Relaxed structures from a DFT study of an adlayer of EtCp on Ni/Si-terminated NiSi(010) (axes b < a < c)

They can include metastable forms and reference structures, such as a clean host or a free molecule. Learned potentials proposed many of the starting structures, and made any amorphous part.

A slab (C56H72Ni60Si60), relaxed in rev-vdW-DF2 with the first 48 atoms held:
248
Lattice="15.2252 0 0 -4.7476 11.3801 0 0 0 27.5" pbc="T T F"
Ni 6.304 1.151 6
Ni 13.917 1.151 6
Ni 0.941 2.584 6
Ni 8.554 2.584 6
Si 3.21 2.788 6
Si 10.822 2.788 6
Si -1.292 3.429 6
Si 6.32 3.429 6
Ni 2.184 4.944 6
Ni 9.797 4.944 6
Ni 4.434 6.378 6
Ni 12.046 6.378 6
Si -0.91 6.582 6
Si 6.702 6.582 6
Si 2.2 7.222 6
Si 9.813 7.222 6
Ni -1.936 8.738 6
Ni 5.677 8.738 6
Ni 0.314 10.171 6
Ni 7.926 10.171 6
Si 2.582 10.375 6
Si 10.195 10.375 6
Si -1.92 11.015 6
Si 5.693 11.015 6
Si 4.785 0.365 7.682
Si 12.397 0.365 7.682
Si 0.283 1.005 7.682
Si 7.895 1.005 7.682
Ni 2.552 1.209 7.682
Ni 10.164 1.209 7.682
Ni 4.801 2.643 7.682
Ni 12.414 2.643 7.682
Si 0.665 4.158 7.682
Si 8.277 4.158 7.682
Si 3.775 4.798 7.682
Si 11.388 4.798 7.682
Ni -1.569 5.003 7.682
Ni 6.044 5.003 7.682
Ni 0.681 6.436 7.682
Ni 8.294 6.436 7.682
Si 4.157 7.952 7.682
Si 11.77 7.952 7.682
Si -0.345 8.592 7.682
Si 7.268 8.592 7.682
Ni 1.924 8.796 7.682
Ni 9.537 8.796 7.682
Ni -3.439 10.229 7.682
Ni 4.174 10.229 7.682
Si 3.184 2.776 9.322
Si 10.799 2.83 9.308
Si -1.278 3.37 9.291
Ni 9.759 4.961 9.34
Si -0.947 6.621 9.327
Si 2.218 7.249 9.341
Ni -1.972 8.753 9.339
Si 2.522 10.404 9.312
Si 5.742 10.94 9.276
Ni 13.926 1.09 9.36
Ni 6.286 1.18 9.372
Ni 0.937 2.549 9.373
Ni 8.534 2.595 9.361
Si 6.353 3.481 9.385
Ni 2.197 4.954 9.357
Ni 4.463 6.371 9.366
Ni 12.009 6.399 9.388
Si 6.758 6.502 9.443
Si 9.766 7.243 9.429
Ni 5.715 8.682 9.381
Ni 7.961 10.128 9.354
Ni 0.275 10.176 9.38
Si 10.24 10.299 9.423
Si -1.963 11.013 9.383
Ni 10.156 1.174 10.848
Ni 4.797 2.684 10.921
Si 0.575 4.252 10.91
Ni -1.599 4.966 10.913
Si 4.061 8.021 10.943
Ni 4.143 10.282 10.917
Si 4.74 0.412 11.026
Si 12.355 0.364 11
Si 0.306 0.924 11.034
Si 7.908 1.033 11.036
Ni 12.427 2.645 10.957
Si 3.857 4.766 10.992
Si 11.367 4.763 10.974
Ni 0.692 6.523 10.951
Si -0.35 8.596 11.023
Ni 2.564 1.178 11.093
Si 8.32 4.108 11.146
Si 11.822 7.996 11.098
Si 7.381 8.533 11.051
Ni 1.943 8.835 11.077
Ni 6.12 4.942 11.236
Ni 8.322 6.409 11.248
Ni 9.613 8.768 11.232
Ni -3.432 10.231 11.229
Ni 2.105 5.007 12.338
Ni 5.628 8.693 12.332
Ni 0.832 2.634 12.351
Si 10.775 2.738 12.436
Ni 12.102 6.282 12.439
Ni 4.296 6.414 12.407
Ni 6.224 1.205 12.521
Ni 13.868 1.165 12.469
Si 3.053 2.957 12.504
Si -0.917 6.531 12.502
Ni 0.342 10.156 12.47
Si 5.683 10.95 12.516
Si -1.264 3.452 12.646
Ni 7.821 10.193 12.565
Si 2.57 10.568 12.649
Ni 9.907 4.779 12.663
Ni -1.836 8.588 12.718
Ni 8.6 2.427 12.756
Si 6.541 6.652 12.8
Si 10.012 7.06 12.801
Si 2.203 7.264 12.759
Si 10.062 10.499 12.815
Si -1.769 10.883 12.754
Si 6.461 3.401 12.951
C 5.248 1.962 14.114
C 3.776 2.366 14.138
H 3.119 1.496 14.227
H 8.756 4.713 14.154
H 7.743 9.123 14.174
C 4.91 11.367 14.189
H 12.34 4.106 14.391
H 0.531 7.145 14.415
H -2.963 8.619 14.431
C 3.524 10.701 14.368
C 13.379 3.74 14.5
H 5.424 0.994 14.637
C 9.429 1.428 14.609
H 5.309 5.784 14.599
C 1.584 7.454 14.621
H 10.336 8.953 14.607
H -3.268 11.301 14.602
C 9.545 5.302 14.679
H 4.886 8.396 14.736
H 3.592 9.644 14.673
C 9.844 9.925 14.734
C -2.275 10.823 14.688
H 13.06 1.478 14.762
C 5.91 3.137 14.837
C 6.152 6.503 14.755
C 9.567 6.791 14.752
H 8.574 7.264 14.789
C 8.357 9.842 14.758
H 10.344 1.952 14.92
C -2.302 9.345 14.939
H 5.571 10.9 14.945
C 13.591 2.385 15.071
H 2.504 5.443 15.153
H -0.952 5.69 15.206
H 0.985 9.57 15.168
H 6.867 2.88 15.288
C 3.651 3.219 15.337
C -0.965 4.607 15.296
C 5.598 7.784 15.286
C 7.693 0.148 15.463
C 2.269 6.453 15.48
C 1.518 8.667 15.471
C 8.394 1.303 15.647
H 2.692 3.377 15.831
C 4.86 3.624 15.788
C 10.232 4.793 15.764
H 7.482 5.051 15.886
C 6.973 6.006 15.883
C 7.912 10.43 15.919
C -1.526 11.347 15.851
C -0.65 2.475 16.022
H 10.395 3.738 15.971
C 10.318 7.056 15.993
C 10.183 10.558 16.021
H 3.408 1.012 16.077
C -1.635 9.066 16.118
H 2.097 11.225 16.074
C -0.276 3.856 16.218
H 6.877 10.513 16.245
H 10.489 8.044 16.421
H -4.033 10.7 16.4
H -2.215 7.044 16.45
H -0.469 7.333 16.519
H -0.211 1.638 16.555
H 8.34 3.239 16.616
C 10.641 5.871 16.616
C 6.047 7.978 16.551
C 2.556 7.027 16.677
C 2.056 8.396 16.698
C -1.178 10.317 16.671
C 9.034 10.828 16.724
C -1.45 7.752 16.805
C 8.301 2.168 16.875
C 6.898 6.863 16.938
H 1.631 4.42 17.053
C 5.093 4.162 17.178
H 5.786 8.809 17.202
H 4.762 5.211 17.253
H 10.429 1.937 17.353
H 7.335 1.993 17.38
H 6.168 4.178 17.395
C 0.576 4.349 17.355
H 3.06 6.547 17.518
H 0.291 5.388 17.586
H -0.66 10.427 17.622
H 13.122 4.934 17.676
H 4.059 10.104 17.707
H 1.536 10.19 17.753
C 9.45 1.867 17.853
H 11.911 3.664 17.862
C 2.075 9.248 17.934
C 11.111 5.692 18.03
C 13.658 0.002 18.114
H 13.424 1.082 18.056
H 3.303 3.307 18.124
H 4.741 2.273 18.216
C 12.216 4.656 18.227
H 9.362 0.851 18.261
C 4.394 3.318 18.254
H 8.123 5.762 18.283
C 7.446 6.631 18.312
C -1.486 7.874 18.334
H 8.986 8.172 18.266
H 11.417 6.666 18.439
H 0.567 0.246 18.535
H 0.926 2.49 18.453
C 3.479 9.554 18.463
C 0.487 3.485 18.616
H 10.234 5.384 18.63
H 8.033 10.919 18.599
H 9.447 2.579 18.693
H -2.416 8.355 18.677
H -0.648 8.479 18.705
H 4.023 8.629 18.705
H 1.515 8.721 18.729
H -1.411 6.886 18.809
H -0.555 3.341 18.938
C 8.164 7.84 18.916
H 6.61 6.343 18.982
H 7.474 8.689 19.037
C 10.15 11.166 18.982
H 10.36 10.092 19.104
H 4.61 3.715 19.258
H 12.47 4.556 19.294
H 1.039 3.956 19.444
H 3.429 10.168 19.376
H 8.577 7.604 19.909
H 14.763 0.226 19.981

A slab (C56H72Ni60Si60), relaxed in rev-vdW-DF2 with the first 48 atoms held:
248
Lattice="15.2252 0 0 -4.7476 11.3801 0 0 0 27.5" pbc="T T F"
Ni 6.304 1.151 6
Ni 13.917 1.151 6
Ni 0.941 2.584 6
Ni 8.554 2.584 6
Si 3.21 2.788 6
Si 10.822 2.788 6
Si -1.292 3.429 6
Si 6.32 3.429 6
Ni 2.184 4.944 6
Ni 9.797 4.944 6
Ni 4.434 6.378 6
Ni 12.046 6.378 6
Si -0.91 6.582 6
Si 6.702 6.582 6
Si 2.2 7.222 6
Si 9.813 7.222 6
Ni -1.936 8.738 6
Ni 5.677 8.738 6
Ni 0.314 10.171 6
Ni 7.926 10.171 6
Si 2.582 10.375 6
Si 10.195 10.375 6
Si -1.92 11.015 6
Si 5.693 11.015 6
Si 4.785 0.365 7.682
Si 12.397 0.365 7.682
Si 0.283 1.005 7.682
Si 7.895 1.005 7.682
Ni 2.552 1.209 7.682
Ni 10.164 1.209 7.682
Ni 4.801 2.643 7.682
Ni 12.414 2.643 7.682
Si 0.665 4.158 7.682
Si 8.277 4.158 7.682
Si 3.775 4.798 7.682
Si 11.388 4.798 7.682
Ni -1.569 5.003 7.682
Ni 6.044 5.003 7.682
Ni 0.681 6.436 7.682
Ni 8.294 6.436 7.682
Si 4.157 7.952 7.682
Si 11.77 7.952 7.682
Si -0.345 8.592 7.682
Si 7.268 8.592 7.682
Ni 1.924 8.796 7.682
Ni 9.537 8.796 7.682
Ni -3.439 10.229 7.682
Ni 4.174 10.229 7.682
Ni 6.301 1.148 9.318
Si 10.825 2.782 9.349
Si -1.267 3.425 9.334
Ni 9.806 4.955 9.345
Si -0.951 6.576 9.319
Si 6.654 6.596 9.323
Ni -1.96 8.727 9.342
Si 10.149 10.344 9.34
Si -1.907 11.011 9.35
Ni 13.909 1.143 9.352
Ni 0.96 2.563 9.355
Ni 8.542 2.571 9.358
Si 3.255 2.794 9.376
Si 6.293 3.427 9.364
Ni 2.206 4.949 9.359
Ni 4.413 6.393 9.372
Ni 12.025 6.39 9.369
Si 2.201 7.259 9.383
Si 9.802 7.267 9.379
Ni 5.644 8.728 9.386
Ni 0.306 10.16 9.402
Ni 7.89 10.151 9.4
Si 2.583 10.312 9.408
Si 5.661 10.985 9.36
Si 0.624 4.179 10.944
Si 8.198 4.24 10.926
Ni 0.656 6.437 10.941
Ni 8.253 6.481 10.936
Si 4.877 0.494 11.027
Si 12.372 0.452 11.001
Si 0.284 0.93 11.012
Si 7.861 0.921 11.015
Ni 2.6 1.235 11.002
Ni 10.179 1.18 10.983
Ni 12.495 2.678 11.018
Si 11.478 4.743 10.958
Si 3.84 4.784 11.013
Si 11.7 7.981 11.045
Si -0.389 8.522 11.045
Ni -3.481 10.219 10.99
Ni -1.523 4.973 11.088
Ni 6.06 5.016 11.092
Si 4.12 7.966 11.096
Si 7.211 8.603 11.139
Ni 4.864 2.725 11.163
Ni 1.921 8.728 11.192
Ni 9.499 8.788 11.172
Ni 4.118 10.236 11.178
Ni 8.595 2.579 12.257
Ni 0.993 2.527 12.371
Ni 2.189 4.757 12.421
Ni 9.824 4.804 12.361
Ni 0.254 10.163 12.369
Si -1.818 10.954 12.416
Ni 11.887 6.335 12.485
Si -1.1 6.674 12.527
Ni 7.89 10.296 12.53
Si 10.845 2.776 12.584
Ni 4.274 6.338 12.592
Si 6.537 6.671 12.586
Ni 6.375 1.233 12.705
Ni 13.958 1.263 12.666
Si 2.052 6.977 12.745
Si 9.695 7.029 12.689
Ni -2.07 8.739 12.67
Ni 5.57 8.741 12.728
Si 10.187 10.403 12.725
Si 5.694 11.046 12.718
Si 3.234 2.736 12.796
Si 2.46 10.43 12.803
Si 6.71 3.565 12.938
Si -0.85 3.619 12.967
H 5.101 0.724 14.238
H 8.89 0.695 14.242
C 7.33 6.206 14.201
C -0.391 6.295 14.191
C 8.618 11.135 14.263
C 9.985 0.708 14.44
C 10.561 2.123 14.404
C 8.795 6.645 14.401
H -3.099 9.603 14.433
H 9.72 2.859 14.476
C 1.055 6.765 14.451
H 4.593 9.284 14.461
C 7.168 4.712 14.584
C -0.549 4.817 14.636
H 7.601 10.808 14.572
C 6.091 0.52 14.685
C 13.742 1.101 14.698
C 3.09 2.422 14.722
H 2.052 2.853 14.682
C 9.787 10.263 14.715
H 12.995 1.897 14.791
H 3.551 6.915 14.805
C 5.193 8.439 14.848
C -2.497 8.756 14.78
H 1.129 9.679 14.757
H 2.393 0.252 14.887
H 6.764 6.76 14.948
H -1.01 6.87 14.886
H 11.069 7.253 14.928
H 1.033 7.754 14.945
H 9.568 9.206 14.893
C 1.849 10.501 14.882
C 9.35 5.473 15.145
H 8.812 7.539 15.055
H 6.271 4.603 15.22
H -1.516 4.716 15.166
C 4.484 7.244 15.253
C 12.006 7.621 15.326
C 2.911 1.087 15.357
C 8.441 4.487 15.367
C 1.5 5.726 15.42
C 11.322 2.256 15.634
C 0.621 4.709 15.594
H 10.329 5.484 15.633
H -0.715 9.836 15.645
C 14.718 0.932 15.74
C 6.576 1.288 15.736
H 4.022 4.274 15.657
C -1.405 8.994 15.695
C 10.338 0.225 15.764
C 3.771 3.221 15.777
C 6.215 8.632 15.846
C 10.399 11.018 15.83
H 6.341 2.337 15.875
H 11.824 3.179 15.937
H 6.97 9.417 15.865
H 2.372 5.849 16.064
H 8.511 2.471 16.17
C 2.529 10.524 16.183
H 5.23 10.672 16.181
C 11.15 1.13 16.45
C 5.051 6.753 16.424
H -0.246 1.7 16.453
C 8.647 3.512 16.491
C -2.572 7.181 16.466
C 7.292 0.456 16.632
C 3.351 1.144 16.643
H 1.054 2.816 16.571
C -1.436 8.038 16.704
H 2.335 8.47 16.695
H -3.186 9.937 16.747
H 9.691 3.598 16.829
C 0.728 3.838 16.815
C 6.129 7.618 16.802
H 3.972 9.058 16.825
C 3.853 2.481 16.924
H 4.713 5.884 16.989
C 2.926 9.344 17.012
C -4.112 10.46 17.018
H -1.41 3.401 17.08
H 12.354 6.338 17.093
H 9.911 8.638 17.194
H 3.315 0.324 17.36
H 6.682 3.844 17.401
H 1.537 4.249 17.439
H 7.733 0.782 17.573
C -0.561 3.812 17.647
H 12.774 0.504 17.664
C 7.741 3.804 17.69
H 7.864 6.785 17.745
H 0.166 7.037 17.723
H -3.824 11.306 17.666
C 11.768 0.941 17.805
C -0.475 7.933 17.848
H 0.204 8.798 17.81
C 10.219 9.494 17.812
H -0.838 4.828 17.965
C 7.032 7.473 17.991
H 7.997 4.772 18.142
H 4.796 3.893 18.231
H 7.511 8.445 18.192
H 9.313 9.999 18.181
H 11.938 1.931 18.262
C 4.203 2.967 18.302
H 6.045 10.436 18.329
H 7.854 3.029 18.463
H -0.432 3.193 18.548
C 2.767 9.564 18.521
H 5.835 1.572 18.711
H 10.767 9.091 18.677
C 10.952 0.06 18.75
H 3.261 3.264 18.805
H 1.758 9.918 18.782
H 9.964 0.504 18.946
H 3.487 10.303 18.899
H 5.877 5.987 19.108
H 2.952 8.621 19.058
C 4.918 1.943 19.188
C -1.156 7.876 19.22
H -1.822 7.004 19.302
C 6.323 6.982 19.255
H 4.276 1.073 19.389
H -1.768 8.776 19.389
H 5.511 7.67 19.54
H 6.719 11.32 19.715
H -0.413 7.809 20.03
H 7.024 6.91 20.1
H 5.188 2.387 20.158

A slab (C56H72Ni60Si60), relaxed in rev-vdW-DF2 with the first 48 atoms held:
248
Lattice="15.2252 0 0 -4.7476 11.3801 0 0 0 27.5" pbc="T T F"
Ni 6.304 1.151 6
Ni 13.917 1.151 6
Ni 0.941 2.584 6
Ni 8.554 2.584 6
Si 3.21 2.788 6
Si 10.822 2.788 6
Si -1.292 3.429 6
Si 6.32 3.429 6
Ni 2.184 4.944 6
Ni 9.797 4.944 6
Ni 4.434 6.378 6
Ni 12.046 6.378 6
Si -0.91 6.582 6
Si 6.702 6.582 6
Si 2.2 7.222 6
Si 9.813 7.222 6
Ni -1.936 8.738 6
Ni 5.677 8.738 6
Ni 0.314 10.171 6
Ni 7.926 10.171 6
Si 2.582 10.375 6
Si 10.195 10.375 6
Si -1.92 11.015 6
Si 5.693 11.015 6
Si 4.785 0.365 7.682
Si 12.397 0.365 7.682
Si 0.283 1.005 7.682
Si 7.895 1.005 7.682
Ni 2.552 1.209 7.682
Ni 10.164 1.209 7.682
Ni 4.801 2.643 7.682
Ni 12.414 2.643 7.682
Si 0.665 4.158 7.682
Si 8.277 4.158 7.682
Si 3.775 4.798 7.682
Si 11.388 4.798 7.682
Ni -1.569 5.003 7.682
Ni 6.044 5.003 7.682
Ni 0.681 6.436 7.682
Ni 8.294 6.436 7.682
Si 4.157 7.952 7.682
Si 11.77 7.952 7.682
Si -0.345 8.592 7.682
Si 7.268 8.592 7.682
Ni 1.924 8.796 7.682
Ni 9.537 8.796 7.682
Ni -3.439 10.229 7.682
Ni 4.174 10.229 7.682
Ni 0.924 2.562 9.341
Si 3.163 2.762 9.324
Si 10.814 2.768 9.346
Si 6.35 3.372 9.281
Si 6.666 6.628 9.313
Si 2.182 7.179 9.341
Si 9.865 7.23 9.32
Ni 5.652 8.767 9.311
Ni 6.306 1.11 9.39
Ni 13.925 1.155 9.402
Ni 8.565 2.559 9.352
Si -1.295 3.421 9.364
Ni 2.146 4.911 9.39
Ni 9.8 4.947 9.354
Ni 4.4 6.368 9.385
Ni 12.062 6.384 9.38
Si -0.881 6.559 9.382
Ni -1.929 8.73 9.369
Ni 0.296 10.16 9.361
Ni 7.928 10.186 9.404
Si 2.595 10.364 9.358
Si 10.226 10.417 9.384
Si -1.949 11.016 9.39
Si 5.667 11.045 9.373
Ni 4.799 2.65 10.917
Si 8.191 4.228 10.925
Ni 6.017 4.97 10.867
Ni 8.321 6.507 10.934
Si 4.731 0.4 11.01
Si 12.349 0.406 11.009
Si 7.968 0.988 11.017
Si 3.776 4.679 11.001
Si 11.413 4.748 10.999
Ni -1.55 4.984 11.041
Si 4.158 8.012 11.016
Si 11.735 8.037 11.032
Si -0.319 8.486 11.036
Si 7.274 8.555 10.967
Ni 1.944 8.774 10.976
Ni 9.584 8.812 10.994
Si 0.342 1.118 11.136
Ni 2.575 1.217 11.142
Ni 12.355 2.659 11.06
Si 0.665 4.096 11.098
Ni 0.678 6.413 11.142
Ni 4.204 10.244 11.104
Ni -3.447 10.309 11.144
Ni 10.194 1.218 11.152
Ni 8.483 2.669 12.436
Ni 9.71 4.963 12.369
Ni 4.457 6.308 12.37
Ni 11.943 6.366 12.443
Ni 0.248 10.133 12.428
Ni 7.916 10.095 12.432
Ni 13.848 1.143 12.482
Ni 6.296 1.168 12.473
Ni 2.211 4.886 12.512
Si 6.676 6.538 12.476
Ni -1.934 8.659 12.537
Si -1.271 3.359 12.573
Si 6.336 3.474 12.626
Si 2.363 7.149 12.643
Ni 5.725 8.608 12.597
Si 2.44 10.444 12.563
Si 3.173 2.792 12.731
Si -1.011 6.508 12.731
Si 9.817 7.193 12.729
Si 10.13 10.479 12.745
Si 5.804 10.912 12.697
Si 10.731 2.905 12.774
Si -1.852 10.954 12.775
Ni 0.874 2.635 12.926
H 4.29 8.749 14.087
C 8.619 9.336 14.145
C 4.393 2.588 14.185
H 0.523 9.736 14.163
C 5.417 1.454 14.312
C 5.347 3.778 14.347
C 1.636 9.522 14.349
H 8.863 0.048 14.426
H 11.355 4.383 14.411
H 4.886 4.771 14.415
C 9.057 7.901 14.415
C 1.979 8.054 14.353
H -2.854 8.716 14.421
H 5.019 0.453 14.483
H 1.03 7.498 14.457
C 5.061 10.867 14.534
H 8.196 7.234 14.574
C 5.013 9.381 14.615
C 9.809 10.154 14.63
C 11.092 3.328 14.676
H 0.317 3.674 14.707
C -0.924 6.435 14.671
H 7.711 9.578 14.707
C -2.273 10.92 14.706
H -3.285 11.367 14.724
H 12.024 6.627 14.825
H -0.74 7.533 14.754
C -2.217 9.447 14.938
H 8.85 3.555 15.034
H 9.518 11.158 14.96
H 3.748 2.581 15.086
C 0.896 2.844 15.144
C 6.343 1.956 15.321
C -2.278 6.252 15.274
H 4.411 6.653 15.424
H 13.182 2.881 15.451
C 6.215 3.311 15.451
C 9.827 3.339 15.467
H 2.939 5.753 15.451
H 6.36 5.986 15.489
H 14.454 1.398 15.585
H 1.057 5.757 15.583
C 2.711 7.844 15.612
C 2.02 10.011 15.637
C 5.933 11.255 15.639
C 12.116 2.907 15.661
H 8.058 5.532 15.678
C -0.021 5.815 15.672
C 9.919 8.062 15.652
C 5.801 8.984 15.676
C 10.385 9.33 15.706
C 3.29 0.079 15.815
H 10.982 0.894 15.847
H 2.677 4.052 15.832
H 7.044 1.366 15.913
C 0.167 1.845 15.898
C 3.433 6.601 15.949
H 3.407 1.131 16.03
C 1.98 3.245 16.029
H 6.006 7.958 15.971
H 1.795 11.003 16.008
C -1.45 9.198 16.055
C 7.088 5.553 16.19
C 6.366 10.137 16.318
H 10.462 6.098 16.367
C 2.677 9.017 16.362
C -2.14 5.676 16.497
H -1.259 8.226 16.512
H 10.996 9.743 16.506
C 6.675 4.149 16.591
C -1.01 10.447 16.623
C 10.063 7.055 16.75
C 10.11 3.006 16.755
C -0.735 5.442 16.774
C 11.54 2.771 16.894
C 0.789 1.614 17.113
H 7.479 3.64 17.145
H 7.163 6.217 17.063
H 9.053 6.798 17.102
C 1.92 2.506 17.191
H 12.281 5.445 17.189
H 5.824 4.213 17.297
H 3.132 9.153 17.343
H 8.088 9.327 17.28
C 3.628 6.345 17.44
C 7.298 10.071 17.487
H 9.393 2.912 17.572
H 4.071 5.354 17.612
H 7.811 11.037 17.598
H 11.877 7.858 17.682
H 14.591 0.245 17.915
H 4.292 7.096 17.894
H 0.614 9.908 17.901
C -0.262 10.579 17.918
H 4.873 0.228 18.011
H 13.293 2.361 18.028
H 2.61 2.584 18.035
H 0.861 4.753 18.007
H 2.665 6.378 17.97
C 10.858 7.554 17.957
C -0.197 5.031 18.109
H -3.71 11.127 18.129
C 0.37 0.629 18.162
C 12.206 2.421 18.19
H 10.359 8.422 18.418
H 11.88 1.41 18.5
H -0.717 4.127 18.465
H 10.931 6.767 18.724
H 6.081 8.73 18.713
H 0.197 7.053 18.834
C 6.582 9.708 18.795
H 5.814 10.456 19.044
H 12.212 4.409 19.118
C -0.354 6.152 19.148
H -1.547 9.224 19.055
C -1.106 10.228 19.151
C 11.883 3.384 19.341
H -1.41 6.44 19.275
H -1.928 10.944 19.287
H 10.802 3.418 19.541
C 0.376 1.185 19.59
H 7.293 9.652 19.634
H -0.302 2.046 19.688
H 1.381 1.526 19.882
H 0.031 5.838 20.131
H -0.49 10.239 20.063
H 0.062 0.418 20.315
H 12.384 3.066 20.267
